Relaxed structures from a DFT study of a Si vacancy near the interface of pseudomorphic Si0.5Ge0.5 on Si(001)

They can include metastable forms and reference structures, such as a clean host or a free molecule. Learned potentials proposed many of the starting structures, and made any amorphous part.

A periodic cell (Ge60Si179, charge -2), relaxed in HSE06:
239
Lattice="12.174 0 0 0 12.174 0 0 0 33.1968" pbc="T T T"
Ge 7.92 0.607 0.702
Si 11.606 1.829 0.689
Si 3.059 3.035 0.749
Si 6.684 4.276 0.684
Ge 10.358 5.48 0.684
Ge 1.846 6.68 0.733
Si 5.477 7.977 0.7
Ge 9.129 9.17 0.717
Ge 0.64 10.322 0.715
Si 4.28 11.583 0.738
Ge 0.048 0.037 2.133
Si 3.674 1.221 2.128
Ge 7.27 2.467 2.126
Ge 11.022 3.641 2.123
Si 2.439 4.833 2.138
Ge 6.093 6.124 2.071
Si 1.248 8.511 2.146
Si 4.913 9.778 2.111
Si 8.498 10.976 2.142
Ge 9.808 7.329 2.154
Si 1.891 0.634 3.541
Si 5.465 1.806 3.538
Ge 9.149 3.058 3.547
Ge 4.255 5.5 3.535
Si 11.663 7.892 3.547
Ge 3.079 9.172 3.533
Si 6.702 10.382 3.529
Ge 10.337 11.574 3.528
Si 0.656 4.273 3.55
Ge 7.918 6.744 3.553
Si 6.11 0.018 4.923
Si 0.064 6.082 4.923
Si 3.681 7.341 4.94
Si 7.307 8.586 4.919
Ge 11.02 9.722 4.93
Si 2.504 11.031 4.937
Ge 9.751 1.229 5.022
Ge 1.262 2.446 4.982
Ge 4.895 3.635 4.972
Ge 8.527 4.89 4.997
Ge 5.506 7.954 6.341
Ge 9.144 9.113 6.345
Si 4.307 11.628 6.317
Si 7.873 0.642 6.361
Si 11.606 1.835 6.408
Si 3.082 3.072 6.411
Si 6.717 4.235 6.389
Ge 10.432 5.492 6.382
Ge 1.889 6.676 6.358
Ge 0.677 10.445 6.358
Si 0.047 0.061 7.818
Ge 3.727 1.243 7.806
Si 7.306 2.439 7.762
Si 11.025 3.638 7.768
Si 2.528 4.865 7.802
Ge 6.108 6.079 7.776
Si 9.748 7.304 7.779
Ge 1.239 8.554 7.768
Ge 4.918 9.845 7.778
Ge 8.579 11.012 7.755
Ge 9.165 3.043 9.136
Si 7.947 6.722 9.134
Si 1.867 0.643 9.189
Si 5.553 1.912 9.234
Ge 0.68 4.248 9.189
Si 4.318 5.44 9.224
Ge 11.557 7.921 9.205
Ge 3.074 9.188 9.215
Si 10.414 11.568 9.164
Ge 6.761 10.479 9.266
Ge 9.778 1.182 10.597
Si 1.348 2.433 10.608
Ge 8.482 4.907 10.551
Si 0.052 6.085 10.583
Ge 3.683 7.281 10.602
Ge 7.336 8.523 10.582
Si 10.948 9.774 10.577
Si 2.468 11.042 10.579
Si 4.989 3.684 10.665
Ge 6.271 0.214 10.765
Ge 10.381 5.467 11.941
Ge 11.662 1.842 11.974
Si 3.141 3.069 11.992
Si 1.835 6.635 11.979
Si 5.507 7.896 11.985
Si 9.147 9.193 11.976
Ge 0.629 10.391 11.956
Ge 4.295 11.671 11.998
Ge 6.872 4.062 12.2
Si 8.112 0.868 12.297
Ge 1.218 8.482 13.346
Si 0.042 0.012 13.402
Si 3.845 1.343 13.424
Ge 10.646 3.537 13.406
Si 2.353 4.815 13.375
Ge 6.025 6.048 13.38
Ge 9.661 7.313 13.359
Ge 4.92 9.749 13.353
Si 8.617 11.008 13.359
Si 8.281 2.701 14.147
Ge 1.928 0.656 14.736
Si 0.457 4.203 14.694
Ge 5.809 1.948 14.799
Si 4.167 5.423 14.786
Si 7.856 6.626 14.788
Ge 11.518 7.927 14.792
Ge 3.074 9.077 14.789
Ge 6.772 10.407 14.779
Si 10.397 11.558 14.78
Ge 9.536 1.301 15.948
Si 8.376 4.637 15.922
Si 6.072 0.021 16.209
Ge 1.149 2.459 16.163
Si 4.823 3.645 16.181
Ge 12.115 6.011 16.156
Si 3.623 7.226 16.182
Ge 7.301 8.482 16.174
Si 10.939 9.766 16.182
Ge 2.435 10.951 16.193
Si 11.412 1.816 17.449
Si 10.18 5.342 17.403
Si 3.014 3.046 17.545
Si 6.657 4.269 17.503
Si 1.792 6.664 17.546
Si 5.431 7.876 17.549
Si 7.896 0.565 17.55
Si 9.137 9.118 17.557
Si 0.565 10.341 17.557
Si 4.274 11.557 17.569
Si 9.699 7.216 18.825
Si 12.094 0.018 18.855
Si 3.62 1.214 18.901
Si 7.266 2.424 18.866
Si 10.883 3.624 18.855
Si 2.407 4.855 18.916
Si 6.067 6.065 18.906
Si 1.181 8.499 18.896
Si 4.842 9.711 18.909
Si 8.499 10.931 18.92
Si 1.767 0.606 20.226
Si 9.083 3.024 20.248
Si 0.549 4.24 20.229
Si 11.516 7.855 20.221
Si 5.454 1.823 20.253
Si 4.238 5.463 20.268
Si 7.894 6.682 20.251
Si 3.008 9.113 20.26
Si 6.671 10.318 20.269
Si 10.319 11.549 20.267
Si 9.705 1.206 21.619
Si 1.176 2.425 21.603
Si 4.847 3.639 21.627
Si 8.497 4.854 21.615
Si 12.144 6.061 21.611
Si 3.629 7.291 21.625
Si 7.288 8.5 21.628
Si 10.928 9.7 21.595
Si 2.391 10.953 21.6
Si 6.059 12.162 21.611
Si 7.885 0.595 22.981
Si 11.535 1.815 22.978
Si 3.009 3.032 22.97
Si 6.675 4.252 22.985
Si 10.323 5.463 22.981
Si 1.798 6.678 22.976
Si 5.458 7.898 22.984
Si 9.113 9.116 22.983
Si 0.577 10.323 22.966
Si 4.226 11.558 22.965
Si 3.628 1.21 24.334
Si 7.288 2.425 24.344
Si 10.939 3.642 24.346
Si 2.415 4.858 24.341
Si 9.725 7.292 24.346
Si 1.198 8.509 24.338
Si 4.849 9.734 24.333
Si 8.505 10.946 24.343
Si 12.149 12.158 24.332
Si 6.071 6.077 24.35
Si 1.805 0.6 25.696
Si 5.458 1.818 25.699
Si 9.116 3.034 25.709
Si 0.592 4.256 25.707
Si 4.243 5.467 25.705
Si 7.901 6.687 25.71
Si 11.551 7.907 25.709
Si 3.028 9.123 25.698
Si 6.677 10.34 25.701
Si 10.331 11.559 25.707
Si 9.732 1.213 27.074
Si 1.209 2.431 27.065
Si 4.862 3.644 27.068
Si 8.514 4.862 27.074
Si 12.166 6.085 27.074
Si 3.641 7.299 27.063
Si 7.294 8.517 27.068
Si 10.947 9.737 27.073
Si 2.426 10.953 27.059
Si 6.076 12.169 27.063
Si 7.901 0.606 28.43
Si 11.564 1.826 28.434
Si 3.038 3.042 28.43
Si 6.689 4.252 28.435
Si 10.342 5.475 28.437
Si 1.821 6.699 28.435
Si 5.468 7.904 28.425
Si 9.119 9.131 28.435
Si 0.607 10.352 28.428
Si 4.252 11.563 28.425
Si 0.015 0.006 29.797
Si 3.652 1.218 29.793
Si 7.301 2.428 29.803
Si 10.963 3.652 29.8
Si 2.442 4.874 29.795
Si 6.081 6.082 29.794
Si 9.731 7.305 29.796
Si 1.22 8.533 29.794
Si 4.869 9.735 29.781
Si 8.519 10.963 29.799
Si 11.565 7.923 31.147
Si 10.36 11.577 31.149
Si 1.842 0.611 31.173
Si 5.468 1.831 31.166
Si 9.136 3.04 31.159
Si 0.626 4.259 31.159
Si 4.264 5.483 31.171
Si 7.902 6.698 31.159
Si 3.054 9.137 31.157
Si 6.686 10.351 31.151
Si 9.781 1.228 32.524
Si 1.251 2.444 32.54
Si 4.857 3.654 32.543
Si 8.497 4.86 32.51
Si 0.018 6.099 32.492
Si 3.68 7.326 32.527
Si 7.288 8.529 32.517
Si 10.966 9.754 32.502
Si 2.485 10.964 32.534
Si 6.065 12.17 32.517

A periodic cell (Ge60Si179, charge -2, net moment 2 μB), relaxed in HSE06:
239
Lattice="12.174 0 0 0 12.174 0 0 0 33.1968" pbc="T T T"
Ge 7.908 0.6 0.7
Si 11.591 1.821 0.681
Si 3.044 3.023 0.738
Si 6.671 4.269 0.679
Ge 10.343 5.474 0.674
Ge 1.833 6.671 0.72
Si 5.464 7.969 0.693
Ge 9.115 9.165 0.709
Ge 0.627 10.314 0.705
Si 4.269 11.574 0.731
Ge 0.025 0.024 2.12
Si 3.654 1.208 2.118
Ge 7.249 2.458 2.12
Ge 10.995 3.631 2.109
Si 2.414 4.817 2.119
Ge 6.072 6.114 2.063
Ge 9.786 7.321 2.141
Si 1.229 8.499 2.129
Si 4.894 9.766 2.103
Si 8.48 10.965 2.137
Si 1.867 0.616 3.521
Si 5.441 1.793 3.529
Ge 9.127 3.046 3.538
Si 0.627 4.264 3.529
Ge 4.226 5.479 3.513
Ge 7.898 6.733 3.54
Si 11.64 7.885 3.527
Ge 3.056 9.152 3.516
Si 6.68 10.367 3.52
Ge 10.319 11.558 3.523
Si 6.077 0 4.911
Ge 1.226 2.432 4.948
Si 0.031 6.074 4.898
Si 3.645 7.312 4.917
Si 7.283 8.57 4.908
Ge 10.996 9.702 4.925
Si 2.464 11.005 4.914
Ge 9.722 1.213 5.01
Ge 4.862 3.623 4.958
Ge 8.5 4.879 4.984
Si 7.842 0.62 6.343
Ge 1.845 6.668 6.337
Ge 5.472 7.911 6.306
Ge 9.12 9.09 6.339
Si 4.26 11.599 6.285
Si 11.584 1.818 6.385
Si 3.032 3.062 6.377
Si 6.687 4.222 6.372
Ge 10.406 5.486 6.361
Ge 0.649 10.423 6.358
Ge 3.65 1.217 7.75
Si 7.265 2.418 7.734
Si 11.009 3.63 7.731
Ge 4.854 9.79 7.722
Ge 8.545 10.989 7.739
Si 0.005 0.047 7.807
Si 2.475 4.854 7.771
Ge 6.084 6.06 7.769
Si 9.716 7.279 7.78
Ge 1.203 8.529 7.776
Si 5.469 1.87 9.149
Ge 9.149 3.033 9.077
Si 7.925 6.685 9.148
Si 1.817 0.63 9.183
Ge 0.641 4.239 9.181
Si 4.264 5.424 9.177
Ge 11.515 7.908 9.217
Ge 3.046 9.158 9.216
Ge 6.699 10.386 9.184
Si 10.37 11.569 9.157
Ge 8.443 4.837 10.545
Ge 6.158 0.109 10.605
Ge 9.689 1.192 10.573
Si 1.278 2.421 10.612
Si 4.905 3.645 10.569
Si 0.018 6.067 10.593
Ge 3.675 7.248 10.602
Ge 7.316 8.499 10.584
Si 10.901 9.778 10.575
Si 2.423 11.02 10.567
Ge 10.322 5.486 11.948
Ge 11.571 1.838 11.977
Si 3.104 3.033 11.967
Si 1.821 6.621 11.98
Si 5.529 7.788 12
Si 9.09 9.28 11.988
Ge 0.587 10.388 11.95
Ge 4.258 11.622 11.971
Si 7.843 0.97 12.09
Ge 6.82 3.772 12.079
Ge 1.218 8.486 13.34
Ge 4.928 9.696 13.33
Si 8.519 11.171 13.317
Si 0.01 0.021 13.396
Si 3.832 1.313 13.408
Si 2.412 4.814 13.371
Ge 6.104 5.874 13.362
Ge 9.653 7.375 13.354
Ge 10.776 3.619 13.455
Ge 1.914 0.653 14.714
Ge 5.865 1.96 14.693
Si 8.755 2.956 14.699
Si 0.558 4.245 14.731
Si 10.347 11.606 14.748
Si 4.223 5.405 14.789
Si 7.881 6.626 14.78
Ge 11.522 7.953 14.792
Ge 3.083 9.074 14.782
Ge 6.754 10.429 14.766
Ge 9.683 1.268 16.14
Si 8.501 4.813 16.141
Si 6.077 0.064 16.18
Ge 1.216 2.468 16.178
Si 4.886 3.619 16.162
Ge 12.167 6.059 16.174
Si 3.665 7.228 16.172
Ge 7.314 8.497 16.154
Si 10.929 9.809 16.163
Ge 2.455 10.963 16.182
Si 6.677 4.284 17.537
Si 10.3 5.441 17.537
Si 5.457 7.897 17.547
Si 0.578 10.363 17.543
Si 7.888 0.583 17.57
Si 11.539 1.834 17.553
Si 3.082 3.059 17.555
Si 1.845 6.689 17.557
Si 9.15 9.138 17.552
Si 4.3 11.581 17.562
Si 12.16 0.01 18.911
Si 3.654 1.223 18.915
Si 7.293 2.443 18.895
Si 10.943 3.65 18.92
Si 2.444 4.867 18.923
Si 6.086 6.091 18.92
Si 9.745 7.294 18.895
Si 1.209 8.527 18.894
Si 4.865 9.734 18.906
Si 8.515 10.946 18.924
Si 1.821 0.611 20.267
Si 5.479 1.834 20.273
Si 9.115 3.04 20.272
Si 0.605 4.262 20.27
Si 4.263 5.483 20.284
Si 7.917 6.704 20.268
Si 11.566 7.903 20.264
Si 3.034 9.136 20.264
Si 6.69 10.332 20.277
Si 10.342 11.563 20.277
Si 9.73 1.216 21.634
Si 1.212 2.435 21.63
Si 4.869 3.654 21.64
Si 8.519 4.873 21.629
Si 0 6.086 21.634
Si 3.645 7.311 21.633
Si 7.305 8.517 21.641
Si 10.957 9.733 21.628
Si 2.429 10.959 21.63
Si 6.084 12.172 21.626
Si 7.907 0.604 22.993
Si 11.56 1.826 22.991
Si 3.038 3.044 22.992
Si 6.696 4.264 22.996
Si 10.345 5.479 22.992
Si 1.824 6.697 22.996
Si 5.474 7.912 22.995
Si 9.133 9.129 22.995
Si 0.605 10.346 22.991
Si 4.258 11.566 22.988
Si 12.169 0 24.352
Si 3.649 1.218 24.35
Si 7.304 2.434 24.352
Si 10.954 3.653 24.354
Si 2.432 4.869 24.355
Si 6.083 6.087 24.357
Si 9.739 7.303 24.357
Si 1.214 8.523 24.355
Si 4.868 9.741 24.351
Si 8.521 10.955 24.355
Si 1.823 0.612 25.711
Si 5.476 1.826 25.71
Si 9.13 3.041 25.715
Si 0.605 4.264 25.715
Si 4.258 5.475 25.716
Si 7.912 6.694 25.717
Si 11.563 7.915 25.718
Si 3.042 9.132 25.711
Si 6.693 10.345 25.713
Si 10.345 11.566 25.717
Si 6.085 -0.001 27.071
Si 9.739 1.218 27.08
Si 1.217 2.439 27.074
Si 4.87 3.649 27.075
Si 8.52 4.866 27.077
Si 12.172 6.09 27.08
Si 3.648 7.304 27.071
Si 7.302 8.52 27.076
Si 10.953 9.741 27.079
Si 2.434 10.96 27.069
Si 7.907 0.608 28.435
Si 11.569 1.828 28.437
Si 3.044 3.046 28.435
Si 6.695 4.255 28.439
Si 10.346 5.477 28.439
Si 1.826 6.701 28.438
Si 5.474 7.906 28.43
Si 9.124 9.133 28.439
Si 0.611 10.354 28.432
Si 4.258 11.567 28.431
Si 0.012 0.005 29.797
Si 3.651 1.218 29.794
Si 7.299 2.428 29.804
Si 10.96 3.651 29.8
Si 2.44 4.875 29.797
Si 6.079 6.081 29.795
Si 9.729 7.303 29.797
Si 1.218 8.533 29.795
Si 4.868 9.735 29.783
Si 8.518 10.962 29.8
Si 11.56 7.92 31.143
Si 6.683 10.349 31.15
Si 10.355 11.575 31.147
Si 1.838 0.607 31.17
Si 5.465 1.828 31.167
Si 9.131 3.037 31.157
Si 0.621 4.255 31.155
Si 4.26 5.48 31.17
Si 7.897 6.696 31.157
Si 3.05 9.135 31.155
Si 9.768 1.222 32.52
Si 1.238 2.436 32.533
Si 4.845 3.648 32.54
Si 8.483 4.855 32.505
Si 0.005 6.092 32.485
Si 3.67 7.321 32.522
Si 7.277 8.524 32.512
Si 10.955 9.748 32.497
Si 2.475 10.959 32.529
Si 6.057 12.165 32.515

A periodic cell (Ge60Si179, charge -1, net moment 1 μB), relaxed in HSE06:
239
Lattice="12.174 0 0 0 12.174 0 0 0 33.1968" pbc="T T T"
Ge 7.909 0.602 0.694
Si 11.591 1.824 0.677
Si 3.044 3.025 0.734
Si 6.671 4.27 0.673
Ge 10.343 5.477 0.668
Ge 1.833 6.673 0.715
Si 5.465 7.971 0.688
Ge 9.115 9.168 0.703
Ge 0.627 10.316 0.699
Si 4.269 11.576 0.726
Ge 0.026 0.025 2.114
Si 3.654 1.21 2.113
Ge 7.249 2.459 2.115
Ge 10.997 3.634 2.103
Si 2.414 4.82 2.114
Ge 6.072 6.115 2.056
Ge 9.787 7.324 2.133
Si 1.229 8.501 2.121
Si 4.895 9.768 2.096
Si 8.48 10.968 2.13
Si 1.866 0.617 3.517
Si 5.441 1.795 3.522
Ge 9.129 3.048 3.529
Si 0.628 4.267 3.523
Ge 4.227 5.481 3.506
Ge 7.899 6.734 3.531
Si 11.642 7.886 3.519
Ge 3.056 9.155 3.507
Si 6.681 10.371 3.512
Ge 10.32 11.56 3.515
Si 6.077 0.002 4.903
Ge 1.226 2.433 4.941
Ge 4.862 3.624 4.949
Si 0.032 6.077 4.891
Si 3.644 7.316 4.906
Si 7.285 8.572 4.895
Ge 10.999 9.703 4.914
Si 2.466 11.006 4.907
Ge 9.725 1.215 5
Ge 8.502 4.881 4.975
Si 7.844 0.622 6.331
Ge 1.845 6.673 6.329
Ge 5.472 7.92 6.29
Ge 9.124 9.086 6.324
Ge 0.651 10.421 6.35
Si 4.26 11.602 6.28
Si 11.585 1.818 6.378
Si 3.032 3.065 6.37
Si 6.688 4.225 6.359
Ge 10.408 5.486 6.354
Ge 3.648 1.221 7.744
Si 7.266 2.42 7.72
Si 11.012 3.631 7.725
Ge 6.082 6.068 7.747
Ge 4.856 9.793 7.713
Ge 8.551 10.985 7.718
Si 0.012 0.045 7.795
Si 2.471 4.858 7.759
Si 9.719 7.279 7.771
Ge 1.204 8.531 7.773
Si 5.472 1.876 9.137
Ge 9.148 3.031 9.064
Si 7.916 6.692 9.127
Si 10.379 11.552 9.134
Si 1.818 0.634 9.181
Ge 0.644 4.239 9.177
Si 4.26 5.446 9.153
Ge 11.516 7.902 9.214
Ge 3.048 9.168 9.211
Ge 6.709 10.386 9.163
Ge 9.71 1.178 10.538
Si 4.89 3.663 10.536
Ge 8.434 4.842 10.518
Ge 6.175 0.112 10.582
Si 1.278 2.423 10.614
Si 0.007 6.057 10.594
Ge 3.664 7.253 10.595
Ge 7.315 8.502 10.571
Si 10.912 9.775 10.568
Si 2.434 11.032 10.566
Ge 10.294 5.479 11.942
Ge 0.6 10.391 11.946
Ge 11.566 1.825 11.972
Si 3.111 3.054 11.96
Ge 6.785 3.821 12.038
Si 1.81 6.62 11.976
Si 5.52 7.805 11.984
Si 9.1 9.264 11.973
Ge 4.29 11.629 11.962
Si 7.886 0.935 12.059
Ge 6.073 5.89 13.347
Ge 1.217 8.488 13.337
Ge 4.937 9.704 13.33
Si 8.555 11.155 13.303
Si 0.062 0.034 13.394
Si 3.931 1.351 13.375
Ge 10.658 3.574 13.429
Si 2.358 4.804 13.369
Ge 9.643 7.366 13.353
Ge 1.989 0.68 14.716
Si 0.476 4.22 14.728
Si 10.385 11.601 14.74
Ge 5.933 2.006 14.801
Si 8.627 2.893 14.777
Si 4.185 5.418 14.778
Si 7.857 6.628 14.771
Ge 11.517 7.949 14.785
Ge 3.085 9.081 14.777
Ge 6.781 10.423 14.753
Si 6.13 0.042 16.198
Ge 9.675 1.226 16.159
Ge 1.211 2.47 16.169
Si 4.884 3.678 16.192
Si 8.451 4.821 16.151
Ge 12.149 6.054 16.167
Si 3.655 7.237 16.171
Ge 7.313 8.496 16.159
Si 10.936 9.804 16.162
Ge 2.468 10.969 16.179
Si 10.287 5.427 17.529
Si 1.834 6.687 17.549
Si 5.45 7.903 17.548
Si 0.584 10.367 17.538
Si 7.904 0.563 17.617
Si 11.538 1.836 17.551
Si 3.071 3.059 17.556
Si 6.663 4.311 17.583
Si 9.153 9.134 17.552
Si 4.306 11.597 17.558
Si 12.154 0.007 18.908
Si 3.653 1.229 18.918
Si 7.29 2.445 18.908
Si 10.938 3.648 18.92
Si 2.444 4.875 18.921
Si 6.076 6.118 18.949
Si 9.736 7.286 18.89
Si 1.207 8.528 18.889
Si 4.87 9.744 18.903
Si 8.522 10.922 18.953
Si 1.815 0.614 20.264
Si 5.475 1.838 20.282
Si 9.114 3.041 20.279
Si 0.604 4.263 20.266
Si 4.253 5.491 20.295
Si 7.918 6.712 20.281
Si 11.563 7.899 20.256
Si 3.032 9.143 20.257
Si 6.686 10.328 20.29
Si 10.348 11.559 20.289
Si 6.081 0 21.631
Si 9.73 1.216 21.639
Si 1.21 2.438 21.629
Si 4.865 3.659 21.645
Si 8.518 4.875 21.634
Si 0 6.087 21.631
Si 3.64 7.322 21.636
Si 10.958 9.726 21.631
Si 2.425 10.962 21.626
Si 7.303 8.519 21.656
Si 7.905 0.606 22.997
Si 11.559 1.829 22.992
Si 3.034 3.047 22.993
Si 6.694 4.267 22.999
Si 10.346 5.481 22.992
Si 1.82 6.703 22.996
Si 5.47 7.913 23.001
Si 9.133 9.132 23.002
Si 0.605 10.345 22.992
Si 4.253 11.568 22.989
Si 12.168 0.001 24.351
Si 3.646 1.22 24.351
Si 7.302 2.436 24.354
Si 10.954 3.656 24.354
Si 2.43 4.874 24.353
Si 6.081 6.088 24.361
Si 9.739 7.304 24.358
Si 1.212 8.525 24.359
Si 4.864 9.744 24.353
Si 8.52 10.959 24.359
Si 1.821 0.613 25.71
Si 5.474 1.828 25.71
Si 9.129 3.044 25.715
Si 0.605 4.268 25.715
Si 4.255 5.477 25.716
Si 7.911 6.696 25.717
Si 11.561 7.918 25.72
Si 3.04 9.134 25.713
Si 6.691 10.348 25.713
Si 10.345 11.57 25.717
Si 6.083 0.002 27.07
Si 9.738 1.221 27.079
Si 1.216 2.442 27.072
Si 4.868 3.651 27.074
Si 8.519 4.868 27.077
Si 12.171 6.092 27.08
Si 3.647 7.306 27.071
Si 7.301 8.523 27.074
Si 10.952 9.745 27.079
Si 2.432 10.963 27.069
Si 7.906 0.611 28.433
Si 11.568 1.832 28.435
Si 3.043 3.048 28.434
Si 6.694 4.257 28.437
Si 10.345 5.479 28.438
Si 1.825 6.703 28.438
Si 5.473 7.908 28.428
Si 9.123 9.136 28.438
Si 0.61 10.357 28.431
Si 4.257 11.569 28.429
Si 0.012 0.008 29.795
Si 3.65 1.221 29.792
Si 7.298 2.43 29.802
Si 10.959 3.654 29.798
Si 2.44 4.877 29.795
Si 6.079 6.083 29.792
Si 9.728 7.306 29.794
Si 1.218 8.535 29.793
Si 4.867 9.737 29.78
Si 8.517 10.965 29.797
Si 11.56 7.922 31.14
Si 6.682 10.352 31.147
Si 10.355 11.578 31.143
Si 1.837 0.61 31.167
Si 5.465 1.83 31.163
Si 9.13 3.04 31.154
Si 0.62 4.257 31.152
Si 4.26 5.481 31.167
Si 7.897 6.698 31.154
Si 3.05 9.137 31.152
Si 9.769 1.225 32.516
Si 1.238 2.438 32.53
Si 4.845 3.65 32.536
Si 8.483 4.857 32.501
Si 0.006 6.095 32.48
Si 3.67 7.322 32.517
Si 7.277 8.527 32.508
Si 10.955 9.751 32.492
Si 2.475 10.962 32.524
Si 6.057 12.167 32.511
